Relaxed surfaces of SnTe5 (P2/m)

Miller indices refer to the conventional cell with roughly a = 5.6 Å, b = 4.4 Å, c = 8.1 Å, beta = 93.7°. A slab's termination, or an adsorbate's site, needn't be the most stable one. Unless it was free, the lattice is the bulk crystal's, which may come from another functional.

A (111) slab (5 Sn and 25 Te atoms), relaxed in r2SCAN+rVV10:
30
Lattice="7.0496 0 0 2.0258 8.9228 0 0 0 30.383" pbc="T T F"
Te 7.685 6.868 7.082
Te 5.414 8.286 7.598
Sn 0.101 0.01 8.986
Te 7.688 4.454 9.13
Te 4.379 0.831 9.752
Te 5.245 5.353 10.128
Te 1.039 2.194 11.026
Te 2.33 6.739 10.983
Sn 6.44 7.497 12.014
Te 5.429 2.958 12.223
Te 3.669 8.25 12.968
Te 2.812 3.959 13.342
Te 5.61 0.668 14.018
Te 6.788 5.276 14.237
Te 2.952 1.584 15.191
Sn 3.965 6.045 15.191
Te 8.191 6.814 16.146
Te 7.343 2.5 16.365
Te 5.118 8.131 17.041
Te 4.26 3.84 17.415
Te 0.474 0.21 18.16
Sn 1.489 4.594 18.369
Te 4.865 0.974 19.357
Te 5.599 5.352 19.4
Te 2.684 6.738 20.255
Te 1.525 2.337 20.631
Te 7.291 7.636 21.253
Sn 5.803 3.158 21.397
Te 2.515 3.805 22.785
Te 7.294 5.222 23.301

A (11-2) slab (5 Sn and 25 Te atoms), relaxed in r2SCAN+rVV10 with the first 12 atoms held:
30
Lattice="7.0496 0 0 1.4093 10.2932 0 0 0 26.8465" pbc="T T F"
Te 6.143 5.39 11.152
Sn 1.939 4.2 11.439
Te 4.785 3.01 11.727
Te 0.821 1.548 12.46
Te 3.481 0.103 12.769
Te 7.551 8.952 13.079
Te 3.587 7.49 13.812
Sn 6.433 6.3 14.099
Te 2.23 5.11 14.387
Te 5.316 3.648 15.119
Te 0.926 2.203 15.429
Te 3.586 0.759 15.739
Te 7.235 7.376 7.309
Te 5.816 5.021 7.639
Te 3.138 6.278 7.807
Te 1.72 3.314 8.453
Sn 4.725 2.117 8.933
Te 0.402 0.938 9.027
Te 4.884 9.857 9.669
Te 7.347 8.33 10.113
Te 3.09 6.849 10.539
Te 8.053 9.604 16.472
Sn 3.871 8.378 16.8
Te 6.692 7.223 17.11
Te 5.131 4.39 17.835
Te 2.709 5.9 17.838
Te 0.881 2.742 18.464
Te 3.826 1.411 19.088
Sn 6.734 0.238 19.25
Te 4.044 9.293 19.595

A (113) slab (6 Sn and 30 Te atoms), relaxed in r2SCAN+rVV10:
36
Lattice="7.0496 0 0 0.0869 13.3006 0 0 0 26.9614" pbc="T T F"
Te 5.741 2.13 7.139
Te 6.506 12.803 7.633
Sn 2.575 2.932 8.229
Te 5.757 9.385 8.464
Te 2.668 0.106 9.08
Te 6.347 6.728 9.082
Te 6.87 3.207 9.474
Te 3.368 9.82 9.879
Sn 7.024 0.17 10.434
Te 3.322 6.658 10.369
Te 3.606 3.787 10.824
Te 0.387 10.571 11.17
Te 4.163 0.355 11.429
Te 0.736 6.986 11.553
Te 0.966 3.852 12.423
Sn 4.556 10.679 12.472
Te 1.167 1.064 13.087
Te 4.895 7.589 13.32
Te 1.712 10.936 13.641
Te 5.354 4.16 13.874
Te 5.554 1.372 14.538
Sn 2.051 7.846 14.489
Te 5.871 11.539 15.408
Te 2.357 4.869 15.533
Te 6.22 7.954 15.791
Te 2.914 1.437 16.138
Sn 6.546 5.054 16.528
Te 3.284 11.867 16.593
Te 3.239 8.705 17.082
Te 6.7 2.017 17.487
Te 3.852 5.119 17.881
Te 0.26 11.797 17.879
Te 0.849 9.139 18.497
Sn 3.945 2.292 18.732
Te 0.101 5.722 19.328
Te 0.779 3.095 19.822

A (001) slab (4 Sn and 20 Te atoms), relaxed in r2SCAN+rVV10:
24
Lattice="7.0496 0 0 1.9389 6.7777 0 0 0 30.4374" pbc="T T F"
Te 5.893 1.786 7.526
Te 3.494 2.742 8.489
Te 8.092 5.994 8.489
Te 4.759 6.246 10.035
Te 7.433 2.947 10.07
Sn 0.092 0.023 11.159
Sn 4.541 3.471 11.159
Te 4.21 0.517 12.198
Te 1.767 3.99 12.289
Te 1.197 0.896 13.944
Te 5.685 4.294 13.944
Te 5.665 1.614 14.961
Te 2.794 4.764 15.476
Te 2.774 2.085 16.493
Te 7.262 5.483 16.493
Te 6.692 2.388 18.148
Te 4.249 5.862 18.239
Sn 3.918 2.907 19.278
Sn 8.367 6.356 19.278
Te 3.7 0.132 20.402
Te 1.025 3.431 20.367
Te 0.367 0.385 21.948
Te 4.965 3.636 21.948
Te 2.566 4.592 22.912

A (21-2) slab (18 Sn and 90 Te atoms), relaxed in r2SCAN+rVV10:
108
Lattice="10.1853 0 0 -4.6971 18.154 0 0 0 33.0685" pbc="T T F"
Te -0.865 15.65 7.094
Te -1.351 7.852 7.271
Te 8.428 5.155 7.43
Te 1.806 15.382 7.587
Te 5.309 5.731 7.909
Te 4.571 2.258 8.258
Te -2.886 11.234 8.297
Sn 6.294 8.465 8.594
Sn -1.28 17.884 8.704
Te 0.671 0.287 8.818
Te 3.525 9.399 8.809
Te 2.806 6.674 8.97
Te 5.316 15.789 9.23
Te 2.071 3.374 9.267
Te 4.948 12.35 9.311
Te 1.852 13.76 9.933
Te -0.889 4.462 10.005
Sn -0.174 7.467 10.338
Te 0.715 10.438 10.319
Te 7.996 1.257 10.363
Sn 2.675 16.497 10.565
Te 7.213 8.076 11.326
Te -1.354 14.477 11.311
Te -0.371 17.146 11.305
Te -1.854 11.225 11.358
Te 5.523 2.149 11.457
Te 6.199 5.41 11.508
Te 2.456 3.214 12.035
Te 5.278 12.251 12.091
Sn 3.314 6.161 12.233
Sn 6.078 15.236 12.283
Te 1.337 0.011 12.517
Te 4.086 9.114 12.495
Te 0.419 6.885 13.277
Te 1.445 10.069 13.389
Te 2.183 13.323 13.43
Te 3.229 15.944 13.436
Te 8.968 0.944 13.52
Te -0.633 4.258 13.522
Te -1.386 11.083 14.182
Te 6.023 1.999 14.262
Sn -0.668 14.036 14.395
Sn 6.737 4.976 14.483
Te 0.192 16.953 14.705
Te 7.548 7.879 14.753
Te 3.857 5.667 15.312
Te 4.798 8.867 15.381
Te -3.502 14.731 15.352
Te -2.497 17.893 15.428
Te 2.869 3.036 15.466
Te 5.666 12.109 15.56
Te 2.001 9.864 16.208
Te 9.542 0.77 16.306
Sn 0.06 3.73 16.534
Sn 2.804 12.807 16.534
Te 0.763 6.691 16.762
Te 3.608 15.75 16.861
Te -0.058 13.505 17.509
Te 7.437 4.424 17.602
Te 8.105 7.722 17.641
Te -1.075 10.883 17.716
Te 0.811 16.748 17.687
Te 6.449 1.793 17.756
Te -1.939 17.735 18.316
Te 5.416 8.661 18.363
Sn 3.569 2.484 18.586
Sn 6.276 11.578 18.673
Te 4.283 5.461 18.807
Te -3.19 14.531 18.886
Te 0.753 3.202 19.546
Te 1.337 6.516 19.548
Te 2.38 9.671 19.633
Te 3.425 12.291 19.639
Te 4.164 15.546 19.679
Te 9.887 0.575 19.791
Te -1.217 7.449 20.552
Te 1.522 16.5 20.574
Sn 6.991 1.299 20.835
Sn -0.47 10.378 20.786
Te 7.85 4.246 21.034
Te 0.33 13.363 20.978
Te 4.107 2.05 21.56
Te 4.782 5.311 21.612
Te -2.723 14.389 21.71
Te -1.605 17.538 21.743
Te 5.98 8.468 21.763
Te 6.962 11.137 21.758
Sn 2.933 9.117 22.503
Te 2.309 6.204 22.706
Te 4.893 15.177 22.749
Sn -4.403 18.147 22.73
Te 1.009 2.998 23.063
Te 3.756 11.854 23.135
Te 8.235 4.086 23.801
Te 0.292 9.825 23.839
Te 0.661 13.264 23.758
Te 7.499 0.786 24.098
Te -0.551 7.174 24.251
Te 2.084 16.215 24.259
Sn 6.889 7.731 24.364
Sn -0.685 17.149 24.475
Te 5.735 5.203 24.81
Te -1.691 14.38 24.771
Te 4.996 1.73 25.16
Te 3.803 10.232 25.481
Te 1.877 2.305 25.638
Te -3.226 17.762 25.797
Te 6.474 9.964 25.975

A (12-2) slab (6 Sn and 30 Te atoms), relaxed in r2SCAN+rVV10 with the first 14 atoms held:
36
Lattice="9.1499 0 0 2.7849 11.7043 0 0 0 25.0783" pbc="T T F"
Te 8.824 2.963 10.729
Te 4.078 3.228 10.744
Te 2.237 5.301 11.134
Te 6.64 5.566 11.149
Sn 4.346 7.458 11.84
Te 8.921 7.458 11.84
Te 11.201 9.35 12.532
Te 6.455 9.615 12.547
Te 4.613 11.689 12.936
Te 6.232 0.249 12.951
Sn 3.938 2.141 13.643
Te 8.513 2.141 13.643
Te 1.643 4.033 14.334
Te 6.047 4.298 14.349
Te 4.004 4.455 7.144
Te 2.178 2.404 7.163
Te 9.057 4.014 7.669
Sn 2.037 6.205 8.367
Te 7.059 6.327 8.469
Te 9.015 8.379 8.696
Te 4.223 8.34 8.832
Te 6.962 10.952 9.097
Te 11.544 10.333 9.509
Te 6.294 0.882 10.073
Sn 2.022 1.135 10.072
Te 8.589 6.853 14.587
Te 4.24 6.436 14.675
Sn 6.476 8.801 15.315
Te 11.164 8.803 15.419
Te 8.648 10.925 15.912
Te 3.848 10.721 16.369
Te 3.972 1.197 16.627
Te 8.534 1.252 16.751
Te 1.637 3.553 17.095
Sn 5.934 3.292 17.187
Te 3.857 5.128 17.919

A (21-1) slab (5 Sn and 25 Te atoms), relaxed in r2SCAN+rVV10 with the first 11 atoms held:
30
Lattice="9.1499 0 0 4.3456 9.2117 0 0 0 25.5859" pbc="T T F"
Te 9.01 0.822 10.675
Te 6.047 8.126 11.576
Te 10.793 7.902 11.72
Sn 3.938 5.965 12.271
Te 8.513 5.965 12.271
Te 6.232 4.027 12.821
Te 1.829 3.804 12.965
Te 3.67 1.896 13.866
Te 8.416 1.673 14.01
Sn 5.906 8.947 14.56
Te 10.481 8.947 14.56
Te 6.783 1.842 7.224
Sn 13.112 9.089 7.911
Te 4.267 0.1 7.973
Te 6.708 7.107 8.136
Te 11.142 7.073 8.768
Te 8.482 5.021 9.01
Te 4.03 5.135 9.187
Te 6.519 3.108 9.94
Sn 1.911 3.113 10.074
Te 4.081 1.155 10.591
Te 8.308 6.991 15.009
Te 3.875 6.756 15.311
Te 5.679 4.9 16.35
Te 10.5 4.707 16.577
Te 8.613 2.697 16.654
Sn 3.615 2.855 16.657
Te 1.6 0.542 17.552
Te 8.334 8.313 17.985
Te 5.523 1.363 18.198

A (11-1) slab (5 Sn and 25 Te atoms), relaxed in r2SCAN+rVV10:
30
Lattice="7.0496 0 0 -3.0849 8.6141 0 0 0 27.2959" pbc="T T F"
Te 1.071 2.616 7.057
Te -0.277 7.137 7.105
Te 2.75 5.678 7.349
Te 4.164 0.948 7.356
Te -1.369 3.885 7.513
Sn -2.975 8.382 7.521
Te 5.562 3.87 10.333
Te 2.733 5.479 10.31
Sn 4.383 1.037 10.414
Te -2.841 8.419 10.454
Te 1.629 2.255 10.605
Te 0.164 6.84 10.618
Te 3.024 5.176 13.349
Te 4.768 1.133 13.606
Sn 1.939 2.352 13.648
Te 0.396 6.659 13.648
Te -0.89 3.572 13.69
Te -2.231 8.143 13.947
Te 2.249 2.45 16.691
Te 0.629 6.478 16.677
Te 3.633 4.9 16.842
Sn -0.506 3.667 16.882
Te 5.365 0.834 16.963
Te -1.94 7.84 16.986
Te 5.247 0.82 19.783
Sn 3.768 4.937 19.775
Te -0.286 3.757 19.94
Te -1.957 7.64 19.947
Te 2.807 2.088 20.239
Te 1.07 6.182 20.191

A (210) slab (5 Sn and 25 Te atoms), relaxed in r2SCAN+rVV10 with the first 11 atoms held:
30
Lattice="8.1059 0 0 0.4606 10.1749 0 0 0 26.3382" pbc="T T F"
Te 6.836 0.741 11.216
Te 5.516 7.973 11.82
Te 4.053 5.311 11.999
Te 2.59 2.65 12.178
Te 1.27 9.881 12.782
Sn 8.106 7.082 13.169
Te 6.836 4.282 13.556
Te 5.055 1.339 14.16
Te 4.053 8.852 14.339
Te 2.59 6.19 14.518
Te 0.809 3.248 15.122
Te 5.535 0.778 7.216
Te 4.298 8.799 7.51
Te 0.658 2.638 8.008
Sn 8.445 10.144 8.638
Te 6.987 7.281 9.254
Te 5.467 4.367 9.43
Te 4.013 1.949 9.776
Te 3.023 9.219 9.951
Te 1.205 6.204 10.322
Sn 8.083 3.504 10.695
Sn 7.609 0.501 15.546
Te 6.937 7.794 16.015
Te 3.971 2.389 16.609
Te 5.094 4.931 16.701
Te 2.583 9.656 17.271
Te 1.08 7.303 17.625
Sn 7.7 4.162 17.711
Te 6.711 1.519 18.4
Te 1.222 1.158 19.32

A (110) slab (10 Sn and 50 Te atoms), relaxed in r2SCAN+rVV10:
60
Lattice="8.1059 0 0 0.9212 14.0691 0 0 0 31.2037" pbc="T T F"
Te 4.717 13.378 7.416
Te 6.238 8.082 7.674
Te 5.361 1.544 7.853
Te 7.428 4.394 7.91
Te 7.277 10.619 8.073
Sn 8.709 14.055 8.752
Sn 8.528 6.865 9.018
Te 1.045 2.619 9.153
Te 1.579 9.737 9.238
Te 3.081 5.777 9.36
Te 3.503 12.916 9.853
Te 4.144 8.134 10.433
Te 3.989 1.521 10.74
Te 5.898 10.93 11.128
Te 5.505 3.959 11.184
Te 7.291 6.831 11.623
Te 7.728 13.94 11.571
Sn 8.082 2.598 12.106
Sn 8.529 9.708 12.144
Te 1.233 5.289 12.7
Te 1.701 12.391 12.703
Te 2.956 8.313 13.047
Te 2.555 1.382 13.208
Te 4.683 11.022 13.738
Te 4.176 4.054 13.9
Te 5.551 6.508 14.649
Te 5.924 13.463 14.667
Te 6.855 2.362 14.997
Te 7.283 9.383 15.033
Sn 8.101 5.128 15.551
Sn 8.572 12.15 15.652
Te 0.791 0.846 16.206
Te 1.283 7.895 16.17
Te 2.642 3.814 16.537
Te 3.016 10.77 16.555
Te 4.391 13.224 17.304
Te 3.883 6.256 17.466
Te 5.091 1.827 17.996
Te 5.61 8.964 18.156
Te 6.865 4.887 18.5
Te 7.334 11.989 18.504
Sn 7.669 0.611 19.098
Sn 8.144 7.569 19.059
Te 0.838 3.337 19.633
Te 1.276 10.446 19.581
Te 3.062 13.318 20.019
Te 2.668 6.348 20.076
Te 3.657 1.687 20.464
Te 4.423 9.144 20.771
Te 5.064 4.362 21.35
Te 5.485 11.501 21.843
Te 6.987 7.541 21.966
Te 6.601 0.59 22.051
Sn 8.145 10.413 22.186
Sn 7.963 3.223 22.452
Te 1.29 6.659 23.131
Te 1.139 12.883 23.294
Te 2.285 1.664 23.351
Te 2.328 9.196 23.529
Te 3.85 3.9 23.787

A (12-2) slab (12 Sn and 60 Te atoms), relaxed in r2SCAN+rVV10:
72
Lattice="9.1499 0 0 -3.5801 23.4086 0 0 0 25.0932" pbc="T T F"
Sn 5.235 22.96 7.422
Te 1.116 22.997 7.608
Te 6.697 1.522 7.731
Te 1.74 1.661 7.766
Te 0.511 14.107 7.797
Te 4.191 4.483 7.888
Te 4.535 13.445 7.957
Te 0.055 3.861 8.183
Te 2.92 15.635 8.343
Te -1.48 15.784 8.477
Te 6.317 5.983 8.789
Sn 2.057 6.2 8.797
Te -0.323 8.469 9.278
Te 4.355 8.481 9.342
Te 0.728 18.009 9.403
Sn 5.073 17.956 9.373
Te 7.162 10.87 9.572
Te -1.932 20.059 9.728
Te 2.917 19.8 9.933
Te 2.59 10.545 10.082
Te 5.369 22.157 10.278
Te 0.635 22.484 10.31
Sn 4.668 12.64 10.743
Sn 1.922 0.983 10.809
Te -0.079 12.59 10.769
Te 6.477 0.987 11.008
Te -0.402 2.967 11.29
Te 4.013 3.164 11.318
Te -2.174 14.901 11.34
Te 2.639 14.635 11.539
Te 2.174 5.294 11.637
Te 6.482 5.505 11.587
Te -0.306 7.616 11.956
Te 5.198 16.993 12.098
Sn 4.26 7.526 12.216
Te 0.356 17.141 12.3
Te 1.971 9.479 12.793
Sn -1.934 19.094 12.877
Te 6.278 9.627 12.995
Te 2.632 19.005 13.138
Te 4.994 21.116 13.506
Te 0.153 21.327 13.456
Te -0.313 11.986 13.554
Te 1.893 0.048 13.775
Te 6.309 0.245 13.803
Te 4.5 11.72 13.754
Te 8.58 2.225 14.085
Sn 3.985 2.229 14.284
Te 2.405 14.03 14.324
Sn 6.809 13.98 14.35
Te 1.692 4.136 14.783
Te 6.107 4.464 14.816
Te -0.264 16.075 15.011
Te -0.591 6.821 15.16
Te 4.258 6.561 15.365
Te 4.315 15.75 15.522
Te 1.598 8.612 15.69
Sn 6.403 8.664 15.72
Te -2.029 18.14 15.751
Te 2.65 18.151 15.816
Sn 0.27 20.42 16.297
Te 5.16 20.638 16.304
Te 3.806 10.837 16.616
Te -0.594 10.986 16.75
Te 2.271 22.76 16.91
Te 6.941 13.176 17.136
Te -1.865 22.138 17.205
Te 4.167 1.551 17.328
Te 1.815 12.514 17.296
Te 8.359 1.69 17.363
Te 1.21 3.623 17.485
Sn 6.241 3.661 17.671

A (12-2) slab (18 Sn and 90 Te atoms), relaxed in r2SCAN+rVV10:
108
Lattice="9.1499 0 0 -3.5801 23.4086 0 0 0 30.4998" pbc="T T F"
Sn 8.881 0.06 7.13
Te 4.819 0.051 7.542
Te 1.833 2.082 7.837
Te -0.295 13.803 7.766
Te 6.82 1.989 7.876
Te 5.049 14.074 7.896
Te 0.126 4.257 8.148
Te 4.322 4.732 8.103
Te -1.908 16.061 8.13
Te 2.907 15.733 8.241
Te 6.454 6.191 9.078
Sn 4.872 17.87 9.14
Sn 2.102 6.268 9.168
Te 0.606 18.017 9.325
Te 2.807 19.879 9.433
Te -2.068 20.1 9.402
Te -0.045 8.379 9.467
Te 4.28 8.657 9.612
Te 6.853 10.75 9.841
Te 5.295 22.266 9.816
Te 2.559 10.816 9.898
Te 0.627 22.602 10.095
Te -0.282 12.694 10.338
Sn 1.887 1.045 10.734
Sn 4.68 12.753 10.665
Te 6.663 1.153 11.108
Te 2.363 14.62 11.252
Te 3.953 3.163 11.475
Te -0.337 2.962 11.578
Te 6.773 14.858 11.558
Te 6.546 5.556 11.835
Te 2.148 5.297 11.921
Te 4.95 16.984 11.945
Te 0.207 17.261 11.976
Te -0.215 7.643 12.227
Sn -2.097 19.197 12.419
Sn 4.274 7.567 12.477
Te 2.731 19.313 12.815
Te 1.964 9.486 13.097
Te 0.03 21.293 13.125
Te 4.866 21.132 13.242
Te 6.388 9.682 13.278
Te -0.287 11.939 13.585
Te -1.803 23.345 13.605
Te 4.539 11.73 13.66
Te 6.291 0.182 13.756
Te 1.934 13.763 13.969
Sn 3.937 2.114 14.379
Sn 6.701 13.871 14.4
Te 8.644 2.164 14.652
Te 6.034 4.285 15.015
Te 4.352 15.699 15.045
Te -0.343 15.967 15.055
Te -0.608 6.732 15.245
Te 1.71 3.939 15.255
Te -2.135 18.112 15.445
Te 4.218 6.385 15.485
Te 2.32 18.38 15.455
Te 1.608 8.506 15.848
Sn 6.315 8.557 16.121
Sn -0.03 20.208 16.1
Te 4.738 20.316 16.531
Te 3.961 10.488 16.744
Te 2.133 22.348 16.84
Te -0.675 10.734 16.895
Te -2.191 22.139 16.914
Te 3.864 0.989 17.222
Te 1.806 12.947 17.258
Te 8.288 1.184 17.403
Te 6.642 12.785 17.374
Te 3.941 14.766 17.685
Sn 5.978 3.104 18.023
Sn -0.381 14.882 18.081
Te 1.317 3.028 18.273
Te 6.465 16.818 18.524
Te 8.104 5.373 18.579
Te 1.722 17.094 18.555
Te 3.706 5.115 18.665
Te 1.439 7.708 18.922
Te -0.101 19.221 18.942
Te 6.299 7.507 19.024
Te 4.309 19.459 19.248
Te 3.589 9.517 19.392
Sn -0.784 9.625 19.766
Sn 1.992 21.326 19.835
Te -2.196 21.385 20.162
Te 6.045 11.476 20.405
Te 4.113 23.263 20.602
Te 1.377 11.812 20.684
Te -0.181 23.329 20.659
Te 5.972 2.014 20.888
Te 1.148 2.291 21.033
Te -0.41 13.978 21.097
Te 3.865 14.2 21.067
Te 6.066 16.062 21.175
Sn 8.15 4.402 21.332
Te 3.799 4.479 21.422
Sn 1.8 16.209 21.36
Te 3.765 18.346 22.259
Te 5.93 5.939 22.397
Te 0.976 6.413 22.352
Te -0.57 18.017 22.37
Te 3.432 8.681 22.623
Te 1.623 20.005 22.604
Te -0.731 8.589 22.663
Te -2.183 20.276 22.734
Te 5.433 10.619 22.958
Sn 1.371 10.61 23.37

A (12-1) slab (12 Sn and 60 Te atoms), relaxed in r2SCAN+rVV10:
72
Lattice="11.0847 0 0 4.9459 17.9444 0 0 0 26.0385" pbc="T T F"
Te 11.373 3.676 7.301
Te 9.403 9.578 7.34
Te 10.408 6.343 7.462
Te 4.624 1.623 7.764
Te 11.779 10.837 7.91
Te 10.089 16.797 8.117
Sn 2.909 4.487 8.312
Te 2.15 7.308 8.263
Sn 10.681 13.426 8.383
Te 6.113 5.532 8.901
Te 12.836 17.154 8.884
Te 4.992 8.106 8.991
Te 13.393 14.356 9.048
Te 7.039 2.337 9.055
Te 4.11 11.3 9.431
Te 6.191 15.396 9.7
Sn 7.968 9.261 9.89
Te 6.732 12.075 10.027
Te 8.949 6.181 10.076
Te 9.986 2.918 10.165
Sn 11.052 0.051 10.304
Te 2.666 1.138 11.043
Te 2.151 3.947 11.132
Te 8.594 15.995 11.088
Te 9.768 12.826 11.197
Te 11.676 7.006 11.312
Te 10.444 10.03 11.316
Te 6.108 2.061 11.762
Sn 4.997 4.9 11.883
Te 13.945 11.007 11.921
Sn 12.699 13.853 12.046
Te 3.673 7.692 12.085
Te 11.613 16.628 12.24
Te 8.857 2.68 12.787
Te 7.706 5.825 12.963
Te 4.393 14.735 13.009
Te 15.013 17.501 13.03
Te 6.754 8.467 13.076
Te 5.604 11.613 13.251
Te 7.793 15.609 13.798
Sn 1.762 0.439 13.993
Te 10.788 6.6 13.953
Te 11.6 3.286 14.118
Sn 9.463 9.393 14.155
Te 8.353 12.231 14.277
Te 4.016 4.262 14.722
Te 2.784 7.286 14.727
Te 4.692 1.467 14.841
Te 12.31 10.346 14.906
Te 11.795 13.154 14.995
Te 10.813 16.242 14.951
Sn 14.493 14.242 15.734
Te 4.475 11.375 15.873
Te 7.728 2.218 16.011
Te 5.511 8.111 15.963
Sn 6.493 5.031 16.149
Te 13.216 16.841 16.339
Te 10.351 2.992 16.607
Te 9.468 6.186 17.048
Te 7.422 11.955 16.984
Te 6.013 17.881 16.991
Te 8.347 8.76 17.137
Te 6.571 15.082 17.155
Sn 3.779 0.866 17.656
Sn 11.552 9.805 17.726
Te 12.311 6.984 17.775
Te 9.318 15.44 17.922
Te 2.682 3.455 18.129
Te 9.837 12.669 18.274
Te 4.052 7.949 18.577
Te 5.057 4.714 18.698
Te 3.088 10.617 18.737

A (311) slab (7 Sn and 35 Te atoms), relaxed in r2SCAN+rVV10 with the first 20 atoms held:
42
Lattice="9.1499 0 0 3.6515 12.7898 0 0 0 28.8594" pbc="T T F"
Te 5.353 9.796 11.824
Te 10.099 9.767 12.088
Sn 5.212 6.758 12.418
Te 9.787 6.758 12.418
Te 9.475 3.75 12.749
Te 5.072 3.721 13.013
Te 8.882 0.385 13.473
Te 4.479 0.356 13.737
Sn 3.243 10.137 14.068
Te 7.818 10.137 14.068
Te 7.507 7.129 14.398
Te 3.103 7.1 14.662
Te 6.913 3.764 15.122
Te 2.51 3.735 15.386
Te 2.198 0.726 15.717
Sn 6.773 0.726 15.717
Te 5.538 10.508 16.048
Te 10.284 10.479 16.311
Te 4.945 7.143 16.772
Te 9.691 7.114 17.035
Te 7.791 0.712 7.251
Te 5.245 0.763 8.373
Te 4.799 3.459 8.654
Sn 12.667 12.649 9.619
Te 3.227 9.791 10.015
Te 2.987 6.341 10.478
Te 2.403 0.429 10.575
Te 2.413 3.4 10.68
Sn 7.077 3.547 10.84
Te 6.914 0.595 11.393
Sn 4.746 4.116 17.416
Te 9.464 4.08 17.381
Te 9.197 1.144 17.821
Te 4.722 1.092 18.033
Te 3.253 10.624 18.09
Sn 2.895 7.595 18.831
Te 7.454 7.409 19.021
Te 7.143 4.505 19.377
Te 6.812 1.48 19.735
Te 2.731 4.612 19.73
Te 5.104 7.87 20.939
Te 4.39 5.389 21.802

A (311) slab (11 Sn and 55 Te atoms), relaxed in r2SCAN+rVV10 with the first 20 atoms held:
66
Lattice="9.1499 0 0 3.6515 12.7898 0 0 0 35.4564" pbc="T T F"
Te 6.913 3.764 15.122
Te 2.51 3.735 15.386
Te 2.198 0.726 15.717
Sn 6.773 0.726 15.717
Te 5.538 10.508 16.048
Te 10.284 10.479 16.311
Te 4.945 7.143 16.772
Te 9.691 7.114 17.035
Sn 4.804 4.106 17.366
Te 9.379 4.106 17.366
Te 9.067 1.097 17.697
Te 4.664 1.068 17.961
Te 12.126 10.522 18.421
Te 7.722 10.493 18.685
Sn 2.835 7.485 19.015
Te 7.41 7.485 19.015
Te 7.099 4.476 19.346
Te 2.695 4.447 19.61
Te 6.505 1.111 20.07
Te 2.102 1.082 20.334
Te 8.247 1.069 7.19
Te 5.667 1.053 8.136
Te 5.239 3.703 8.749
Te 3.697 9.968 9.545
Sn 3.825 12.772 9.539
Te 3.221 6.58 10.417
Te 2.619 0.639 10.605
Te 2.606 3.646 10.676
Sn 7.209 3.59 11.022
Te 7.099 0.623 11.265
Te 5.348 9.918 11.771
Te 10.069 9.935 12.068
Te 9.818 7.064 12.325
Sn 5.135 6.902 12.555
Te 9.837 3.897 12.798
Te 5.07 3.76 13.009
Te 8.884 0.441 13.477
Te 4.496 0.387 13.747
Sn 3.227 10.24 14.002
Te 7.821 10.249 14.096
Te 7.729 7.162 14.364
Te 3.103 7.16 14.632
Te 5.469 10.961 20.647
Sn 10.018 10.888 20.729
Te 5.134 7.852 20.966
Te 9.873 7.937 21.306
Te 4.544 4.504 21.762
Te 9.354 4.507 21.876
Te 8.945 1.356 22.336
Sn 4.407 1.502 22.37
Te 12.331 11.284 22.678
Te 7.901 11.339 23.015
Te 2.683 7.993 23.38
Te 7.104 7.906 23.509
Te 7.139 4.713 23.902
Sn 2.346 4.884 23.901
Te 6.79 1.837 24.329
Te 2.374 1.902 24.614
Te 9.547 11.407 25.219
Sn 9.648 8.476 25.279
Te 5.141 8.338 25.444
Te 4.786 5.249 26
Te 9.457 5.294 26.157
Te 4.116 2.531 26.638
Te 11.514 8.736 27.516
Te 2.364 6.027 27.867

A (31-1) slab (7 Sn and 35 Te atoms), relaxed in r2SCAN+rVV10 with the first 18 atoms held:
42
Lattice="9.1499 0 0 -2.8354 12.4072 0 0 0 27.6987" pbc="T T F"
Te -0.637 6.708 11.439
Sn 3.938 6.708 11.439
Te -1.134 12.057 12.058
Te 3.612 11.864 12.24
Te 6.232 4.905 12.338
Te 1.829 4.712 12.52
Te 1.331 10.061 13.139
Sn 5.906 10.061 13.139
Te 3.67 3.003 13.758
Te 8.416 2.81 13.94
Te -0.949 8.259 14.038
Te 3.797 8.066 14.22
Sn 1.561 1.008 14.839
Te 6.136 1.008 14.839
Te 5.639 6.357 15.458
Te 1.235 6.164 15.64
Te 1.02 11.613 15.738
Te 5.766 11.42 15.92
Te 7.135 1.805 7.191
Te 4.448 0.042 8.28
Sn 6.157 12.323 8.312
Te -0.266 5.209 8.851
Te -0.259 10.416 8.95
Te 4.146 10.394 9.082
Te 6.672 3.452 9.528
Sn 1.873 3.391 9.874
Te 1.506 8.519 10.251
Te 6.034 8.728 10.31
Te 4.495 1.443 10.678
Te -0.145 1.436 10.838
Te 7.949 4.218 16.556
Sn 3.58 4.338 16.611
Te -1.566 9.785 17.308
Te 5.874 2.423 17.503
Te 3.202 9.687 17.485
Te 1.508 2.315 17.642
Te 1.342 7.708 17.965
Sn 5.505 7.812 17.979
Te 3.427 0.607 18.464
Te 7.63 6.03 19.198
Te 3.498 5.72 19.359
Te 5.741 4.553 20.499
